Relaxed structures from a DFT study of a free-standing 0.57 nm diameter [010] nanowire of PtSi (Pnma); 6 atoms per repeat

They can include metastable forms, forms that only their symmetry keeps from distorting, and reference structures, such as a clean host or a free molecule. Many lattices were held, and may come from another functional.

A wire (3 Pt and 3 Si atoms), relaxed in PBEsol:
6
Lattice="3.6133 0 0 0 16.1 0 0 -8.05 13.943" pbc="T F F"
Si 0.903 3.208 5.614
Pt 2.71 4.899 5.809
Pt 2.71 1.954 6.421
Si 0.903 5.89 6.996
Si 2.71 3.572 8.048
Pt 0.903 4.627 8.941

A wire (3 Pt and 3 Si atoms, spin-polarized), relaxed in r2SCAN:
6
Lattice="3.6133 0 0 0 16.1 0 0 -8.05 13.943" pbc="T F F"
Si 0.903 3.16 5.589
Pt 2.71 4.912 5.828
Pt 2.71 1.955 6.428
Si 0.903 5.904 7.004
Si 2.71 3.598 8.024
Pt 0.903 4.619 8.956
